Relaxed structures from a DFT study of Ir on Mo's site in free-standing monolayer 2H-MoS2

They can include metastable forms and reference structures, such as a clean host or a free molecule. Learned potentials proposed many of the starting structures, and made any amorphous part.

A slab (IrMo35S72, charge +2, net moment 1 μB), relaxed in rev-vdW-DF2:
108
Lattice="19.0201 0 0 -9.5101 16.4719 0 0 0 19" pbc="T T F"
S 6.363 1.839 7.929
S 9.518 1.835 7.929
S 12.677 1.833 7.928
S 15.848 1.825 7.93
S 3.214 1.856 7.924
S -1.576 4.559 7.929
S 1.595 4.583 7.917
S 4.775 4.591 7.929
S 7.937 4.582 7.93
S 11.099 4.579 7.93
S 14.264 4.571 7.93
S -3.173 7.311 7.933
S -0.001 7.313 7.934
S 3.174 7.319 7.931
S 6.348 7.325 7.929
S 9.515 7.323 7.93
S 12.679 7.32 7.929
S -4.765 10.068 7.934
S -1.593 10.062 7.933
S 1.579 10.06 7.932
S 4.751 10.058 7.931
S 7.926 10.062 7.928
S 11.091 10.067 7.931
S -6.35 12.827 7.93
S -3.178 12.814 7.934
S -0.008 12.809 7.932
S 3.156 12.803 7.929
S 6.316 12.791 7.929
S 9.504 12.812 7.931
S 4.726 15.546 7.928
S 7.851 15.514 7.911
S -4.743 15.56 7.918
S -1.584 15.561 7.931
S 1.576 15.557 7.931
S 0.032 1.78 7.977
S -7.95 15.608 7.976
Mo 3.233 0.04 9.501
Mo 6.345 0.008 9.501
Mo 9.509 0.006 9.501
Mo 12.67 0.005 9.5
Mo 11.099 2.749 9.501
Mo 14.263 2.74 9.5
Mo 17.439 2.735 9.5
Mo 1.651 2.779 9.5
Mo 4.787 2.764 9.501
Mo 7.94 2.753 9.501
Mo 0.006 5.475 9.5
Mo 3.179 5.49 9.5
Mo 6.354 5.5 9.501
Mo 9.518 5.495 9.501
Mo 12.682 5.491 9.5
Mo 15.852 5.474 9.5
Mo -1.589 8.228 9.5
Mo 1.586 8.229 9.5
Mo 4.76 8.232 9.5
Mo 7.93 8.238 9.501
Mo 11.096 8.237 9.501
Mo 14.26 8.233 9.501
Mo -3.179 10.981 9.501
Mo -0.007 10.977 9.501
Mo 3.165 10.975 9.5
Mo 6.339 10.97 9.501
Mo 9.504 10.982 9.501
Mo 12.667 10.991 9.501
Mo -7.932 13.735 9.5
Mo -4.765 13.739 9.501
Mo -1.591 13.731 9.501
Mo 1.578 13.725 9.501
Mo 4.738 13.717 9.5
Mo 7.892 13.711 9.5
Ir 9.365 16.385 9.499
Mo 6.311 16.452 9.5
S 0.031 1.779 11.023
S -7.951 15.609 11.023
S 6.364 1.84 11.072
S 9.518 1.835 11.072
S 12.677 1.833 11.073
S 15.848 1.825 11.07
S 3.214 1.856 11.076
S -1.576 4.558 11.071
S 1.594 4.583 11.083
S 4.775 4.591 11.072
S 7.937 4.582 11.071
S 11.099 4.579 11.071
S 14.264 4.571 11.07
S -3.173 7.311 11.067
S -0.001 7.313 11.067
S 3.174 7.319 11.07
S 6.348 7.325 11.072
S 9.515 7.323 11.072
S 12.679 7.32 11.072
S -4.765 10.068 11.068
S -1.593 10.061 11.069
S 1.579 10.06 11.069
S 4.751 10.059 11.07
S 7.926 10.062 11.073
S 11.091 10.067 11.07
S -6.35 12.827 11.071
S -3.178 12.814 11.067
S -0.008 12.809 11.069
S 3.156 12.803 11.072
S 6.317 12.791 11.073
S 9.504 12.812 11.071
S 4.726 15.547 11.072
S 7.852 15.515 11.089
S -4.743 15.56 11.084
S -1.584 15.561 11.07
S 1.577 15.557 11.07

A slab (IrMo35S72, charge +1), relaxed in rev-vdW-DF2:
108
Lattice="19.0201 0 0 -9.5101 16.4719 0 0 0 19" pbc="T T F"
S 6.38 1.841 7.931
S 9.525 1.834 7.93
S 12.681 1.829 7.929
S 15.855 1.814 7.935
S 3.255 1.88 7.918
S -1.564 4.538 7.934
S 1.605 4.575 7.913
S 4.784 4.606 7.931
S 7.944 4.587 7.931
S 11.106 4.58 7.932
S 14.272 4.565 7.934
S -3.17 7.304 7.937
S -0.001 7.303 7.938
S 3.172 7.321 7.93
S 6.35 7.332 7.93
S 9.519 7.328 7.931
S 12.683 7.323 7.931
S -4.769 10.074 7.935
S -1.598 10.058 7.933
S 1.571 10.055 7.932
S 4.741 10.055 7.93
S 7.923 10.068 7.928
S 11.089 10.078 7.932
S -6.363 12.849 7.932
S -3.186 12.82 7.936
S -0.017 12.805 7.932
S 3.141 12.795 7.927
S 6.297 12.778 7.928
S 9.498 12.825 7.933
S 4.704 15.537 7.929
S 7.79 15.48 7.879
S -4.746 15.575 7.911
S -1.584 15.559 7.929
S 1.568 15.551 7.93
S 0.064 1.727 8.008
S -7.984 15.665 8.007
Mo 6.35 0.003 9.5
Mo 9.508 0.002 9.5
Mo 12.658 -0.002 9.501
Mo 3.257 0.09 9.5
Mo -1.566 2.713 9.501
Mo 11.106 2.748 9.501
Mo 14.268 2.731 9.501
Mo 1.706 2.776 9.501
Mo 4.811 2.778 9.5
Mo 7.953 2.756 9.5
Mo 0.015 5.463 9.502
Mo 3.178 5.499 9.501
Mo 6.363 5.51 9.5
Mo 9.525 5.499 9.5
Mo 12.689 5.491 9.501
Mo 15.862 5.464 9.502
Mo -1.589 8.224 9.501
Mo 1.584 8.226 9.501
Mo 4.755 8.234 9.5
Mo 7.933 8.245 9.5
Mo 11.1 8.244 9.5
Mo 14.262 8.234 9.501
Mo -3.182 10.984 9.5
Mo -0.013 10.974 9.5
Mo 3.155 10.97 9.5
Mo 6.328 10.963 9.5
Mo 9.499 10.991 9.499
Mo 12.663 11.005 9.5
Mo -1.594 13.731 9.5
Mo 1.568 13.719 9.5
Mo 4.719 13.706 9.5
Mo 7.866 13.707 9.499
Mo -7.943 13.76 9.499
Mo -4.772 13.754 9.499
Ir 9.25 16.323 9.5
Mo 6.293 16.431 9.501
S 0.064 1.726 10.994
S -7.983 15.665 10.992
S 6.38 1.84 11.069
S 9.524 1.834 11.071
S 12.68 1.828 11.073
S 15.855 1.813 11.068
S 3.256 1.879 11.083
S -1.564 4.537 11.069
S 1.605 4.575 11.09
S 4.784 4.606 11.07
S 7.944 4.587 11.07
S 11.106 4.58 11.07
S 14.272 4.565 11.069
S -3.17 7.305 11.066
S -0.001 7.303 11.065
S 3.172 7.321 11.072
S 6.35 7.332 11.07
S 9.519 7.329 11.069
S 12.683 7.323 11.07
S -4.769 10.075 11.065
S -1.598 10.059 11.068
S 1.571 10.055 11.069
S 4.742 10.055 11.07
S 7.923 10.068 11.071
S 11.089 10.078 11.067
S -6.363 12.849 11.067
S -3.187 12.82 11.063
S -0.017 12.805 11.069
S 3.142 12.795 11.073
S 6.297 12.778 11.071
S 9.498 12.825 11.066
S 4.704 15.536 11.072
S 7.791 15.479 11.121
S -4.746 15.574 11.088
S -1.585 15.559 11.071
S 1.568 15.551 11.07

A slab (IrMo35S72, net moment 1 μB), relaxed in rev-vdW-DF2:
108
Lattice="19.0201 0 0 -9.5101 16.4719 0 0 0 19" pbc="T T F"
S 6.371 1.833 7.932
S 9.521 1.83 7.931
S 12.68 1.827 7.931
S 15.853 1.822 7.937
S 3.235 1.866 7.921
S -1.569 4.565 7.922
S 1.596 4.576 7.913
S 4.774 4.598 7.932
S 7.939 4.581 7.932
S 11.104 4.577 7.933
S 14.273 4.571 7.936
S -3.167 7.314 7.934
S 0.002 7.311 7.937
S 3.171 7.32 7.93
S 6.347 7.327 7.931
S 9.517 7.325 7.932
S 12.685 7.322 7.932
S -4.757 10.069 7.933
S -1.59 10.061 7.931
S 1.576 10.057 7.931
S 4.744 10.056 7.931
S 7.924 10.065 7.93
S 11.096 10.072 7.935
S -6.34 12.828 7.922
S -3.175 12.814 7.936
S -0.01 12.804 7.931
S 3.146 12.795 7.928
S 6.306 12.784 7.932
S 9.507 12.816 7.936
S 1.573 15.55 7.931
S 4.715 15.538 7.932
S 7.795 15.481 7.872
S -4.743 15.563 7.911
S -1.582 15.555 7.929
S 0.037 1.721 8.02
S -7.985 15.638 8.013
Mo 3.26 0.072 9.499
Mo 11.103 2.745 9.5
Mo 14.266 2.737 9.501
Mo -1.593 2.762 9.501
Mo 1.691 2.779 9.5
Mo 4.798 2.768 9.499
Mo 7.946 2.75 9.499
Mo -3.155 5.482 9.501
Mo 0.01 5.473 9.5
Mo 3.17 5.498 9.5
Mo 6.356 5.503 9.499
Mo 9.521 5.495 9.5
Mo 12.688 5.491 9.5
Mo -4.753 8.235 9.5
Mo -1.586 8.231 9.5
Mo 1.586 8.231 9.5
Mo 4.754 8.232 9.5
Mo 7.931 8.24 9.499
Mo 11.101 8.24 9.499
Mo -6.339 10.995 9.499
Mo -3.173 10.98 9.499
Mo -0.007 10.975 9.5
Mo 3.158 10.971 9.5
Mo 6.329 10.965 9.5
Mo 9.504 10.984 9.499
Mo -7.913 13.714 9.499
Mo -4.762 13.741 9.499
Mo -1.587 13.727 9.499
Mo 1.572 13.718 9.5
Mo 4.722 13.706 9.5
Mo 7.882 13.696 9.5
Ir 9.273 16.314 9.5
Mo 6.291 16.449 9.5
Mo -3.16 16.465 9.499
Mo -0.001 16.47 9.5
Mo 3.152 16.467 9.501
S 0.038 1.721 10.98
S -7.984 15.638 10.985
S 6.371 1.833 11.066
S 9.521 1.83 11.069
S 12.68 1.827 11.07
S 15.853 1.821 11.064
S 3.236 1.866 11.077
S -1.569 4.565 11.079
S 1.597 4.576 11.087
S 4.774 4.597 11.067
S 7.938 4.581 11.067
S 11.104 4.577 11.068
S 14.273 4.571 11.065
S -3.167 7.315 11.067
S 0.002 7.311 11.064
S 3.171 7.32 11.07
S 6.347 7.327 11.068
S 9.518 7.325 11.067
S 12.685 7.322 11.068
S -4.758 10.07 11.066
S -1.59 10.061 11.068
S 1.576 10.058 11.069
S 4.745 10.055 11.069
S 7.925 10.065 11.069
S 11.096 10.073 11.064
S -6.339 12.828 11.076
S -3.176 12.815 11.063
S -0.01 12.805 11.069
S 3.146 12.795 11.073
S 6.307 12.784 11.069
S 9.507 12.816 11.063
S 1.572 15.55 11.069
S 4.716 15.538 11.07
S 7.796 15.48 11.128
S -4.743 15.563 11.087
S -1.582 15.555 11.07

A slab (IrMo35S72, charge -1), relaxed in rev-vdW-DF2:
108
Lattice="19.0201 0 0 -9.5101 16.4719 0 0 0 19" pbc="T T F"
S -7.661 15.413 7.686
S 3.201 1.836 7.843
S -0.059 1.863 7.844
S -4.615 15.51 7.832
S 6.374 1.836 7.879
S 9.523 1.836 7.92
S -1.62 4.576 7.899
S 1.577 4.578 7.88
S 4.763 4.592 7.892
S 7.933 4.596 7.916
S 11.09 4.591 7.938
S 14.241 4.582 7.948
S -3.177 7.316 7.927
S -0.003 7.307 7.916
S 3.174 7.323 7.914
S 6.348 7.347 7.926
S 9.508 7.349 7.937
S 12.669 7.337 7.938
S -4.743 10.049 7.921
S -1.568 10.045 7.916
S 1.598 10.058 7.925
S 4.764 10.086 7.942
S 11.078 10.096 7.94
S -6.291 12.761 7.896
S -3.117 12.772 7.889
S 0.03 12.792 7.918
S -1.527 15.539 7.894
S 1.599 15.546 7.932
S 12.657 1.83 7.954
S 15.768 1.807 7.975
S 7.931 10.111 7.954
S 3.186 12.815 7.954
S 6.359 12.876 8.016
S 9.453 12.893 7.983
S 4.756 15.565 8
S 8.013 15.7 8.199
Ir 0.529 0.058 9.213
Mo 1.557 2.732 9.409
Mo 4.769 2.741 9.43
Mo -7.85 13.749 9.438
Mo -4.69 13.706 9.442
Mo -6.212 16.406 9.363
Mo -3.116 16.463 9.442
Mo 7.927 2.752 9.471
Mo 11.077 2.758 9.506
Mo 14.217 2.763 9.532
Mo 17.324 2.773 9.484
Mo -3.173 5.498 9.499
Mo -0.007 5.465 9.469
Mo 3.163 5.474 9.463
Mo 6.338 5.501 9.477
Mo 9.504 5.511 9.497
Mo 12.665 5.513 9.509
Mo -4.752 8.238 9.5
Mo -1.583 8.223 9.488
Mo 1.585 8.221 9.484
Mo 4.753 8.237 9.493
Mo 7.926 8.261 9.506
Mo 11.09 8.263 9.506
Mo -6.321 10.973 9.489
Mo -3.149 10.965 9.481
Mo 0.009 10.964 9.489
Mo 3.167 10.975 9.508
Mo 6.335 10.994 9.526
Mo 9.516 11.031 9.522
Mo -1.559 13.71 9.471
Mo 1.583 13.717 9.506
Mo 0.009 16.467 9.485
Mo 3.133 16.467 9.529
Mo 15.755 0.042 9.637
Mo 4.728 13.732 9.563
Mo 7.888 13.804 9.646
S -0.08 1.65 10.877
S 3.172 1.79 10.953
S 6.334 1.825 11.014
S 1.573 4.511 11.018
S 4.747 4.552 11.021
S 7.912 4.579 11.048
S 0.004 7.29 11.044
S 3.165 7.293 11.046
S -6.289 12.822 11.019
S -3.142 12.8 11.038
S -4.69 15.543 10.998
S -1.572 15.546 11.038
S -7.801 15.559 10.951
S 9.488 1.832 11.055
S 12.635 1.842 11.093
S 15.798 1.895 11.125
S -1.584 4.572 11.066
S 11.077 4.594 11.071
S 14.247 4.609 11.08
S -3.165 7.322 11.067
S 6.336 7.322 11.058
S 9.505 7.339 11.07
S 12.674 7.343 11.073
S -1.575 10.05 11.056
S 1.581 10.042 11.062
S -4.736 10.069 11.061
S 4.747 10.055 11.076
S 7.936 10.092 11.083
S 11.105 10.097 11.074
S -0.003 12.793 11.059
S 3.139 12.791 11.096
S 6.301 12.794 11.13
S 9.562 12.89 11.088
S 1.553 15.546 11.08
S 4.66 15.555 11.151
S 7.683 15.5 11.314

A slab (IrMo35S72, charge -2, net moment 1 μB), relaxed in rev-vdW-DF2:
108
Lattice="19.0201 0 0 -9.5101 16.4719 0 0 0 19" pbc="T T F"
S -7.743 15.477 7.718
S 6.366 1.834 7.918
S 3.181 1.883 7.906
S 4.759 4.597 7.935
S 7.935 4.581 7.937
S 3.164 7.332 7.942
S 6.34 7.33 7.935
S 9.514 7.323 7.937
S 12.691 7.313 7.949
S -4.74 10.054 7.928
S -1.577 10.055 7.942
S 1.58 10.063 7.948
S 4.74 10.068 7.944
S 7.914 10.073 7.935
S 11.097 10.065 7.921
S -6.3 12.778 7.869
S -3.14 12.794 7.91
S 0.007 12.802 7.944
S 9.461 12.829 7.918
S -4.691 15.549 7.865
S -1.562 15.547 7.927
S 9.53 1.827 7.95
S 12.701 1.822 7.994
S -1.577 4.561 7.998
S 1.577 4.606 7.951
S 11.111 4.57 7.959
S 14.283 4.555 7.991
S -3.162 7.312 7.962
S -0.002 7.317 7.966
S 3.154 12.806 7.968
S 6.293 12.808 7.967
S 1.584 15.549 7.965
S 4.73 15.547 8.006
S 0.055 1.768 8.134
S 15.875 1.803 8.07
S 7.896 15.537 8.099
Mo 3.221 0.015 9.377
Mo -7.898 13.728 9.372
Mo -4.735 13.722 9.445
Mo 4.784 2.749 9.483
Mo 7.935 2.747 9.5
Mo 11.097 2.743 9.533
Mo 1.682 2.828 9.547
Mo 3.17 5.514 9.513
Mo 6.347 5.5 9.5
Mo 9.514 5.496 9.509
Mo 12.686 5.495 9.531
Mo -4.75 8.242 9.514
Mo -1.584 8.243 9.526
Mo 1.586 8.243 9.52
Mo 4.753 8.239 9.507
Mo 7.926 8.243 9.501
Mo 11.099 8.243 9.5
Mo -6.324 10.981 9.48
Mo -3.163 10.979 9.497
Mo -0.004 10.977 9.515
Mo 3.155 10.971 9.523
Mo 6.319 10.971 9.517
Mo 9.517 10.988 9.486
Mo -1.581 13.719 9.498
Mo 1.567 13.715 9.53
Mo -3.148 16.461 9.479
Mo -0.007 16.464 9.517
Mo 14.263 2.743 9.579
Mo -1.554 2.812 9.627
Mo -3.165 5.506 9.552
Mo 0.005 5.507 9.551
Mo 4.713 13.706 9.56
Mo 7.868 13.65 9.56
Mo 6.247 16.398 9.642
Mo 3.136 16.458 9.559
Ir 18.472 0.246 9.819
S -8.086 15.678 10.781
S 3.221 1.79 11.037
S 9.566 12.836 11.033
S -6.352 12.852 11
S -4.779 15.556 11.004
S 6.351 1.82 11.054
S 9.498 1.828 11.082
S 12.657 1.829 11.122
S 1.621 4.626 11.125
S 4.769 4.573 11.061
S 7.925 4.579 11.068
S 11.089 4.585 11.088
S 14.26 4.595 11.117
S -3.175 7.349 11.099
S 0.005 7.345 11.1
S 3.179 7.332 11.083
S 6.346 7.325 11.069
S 9.512 7.333 11.068
S 12.677 7.339 11.08
S -4.757 10.086 11.067
S -1.593 10.077 11.083
S 1.574 10.063 11.09
S 4.745 10.051 11.085
S 7.939 10.073 11.065
S 11.104 10.083 11.054
S -3.184 12.818 11.051
S -0.023 12.802 11.086
S 3.13 12.781 11.109
S 6.295 12.753 11.124
S -1.602 15.546 11.07
S 1.54 15.541 11.107
S 15.828 1.84 11.165
S 0.06 1.988 11.228
S -1.586 4.645 11.153
S 4.648 15.51 11.168
S 7.732 15.408 11.282
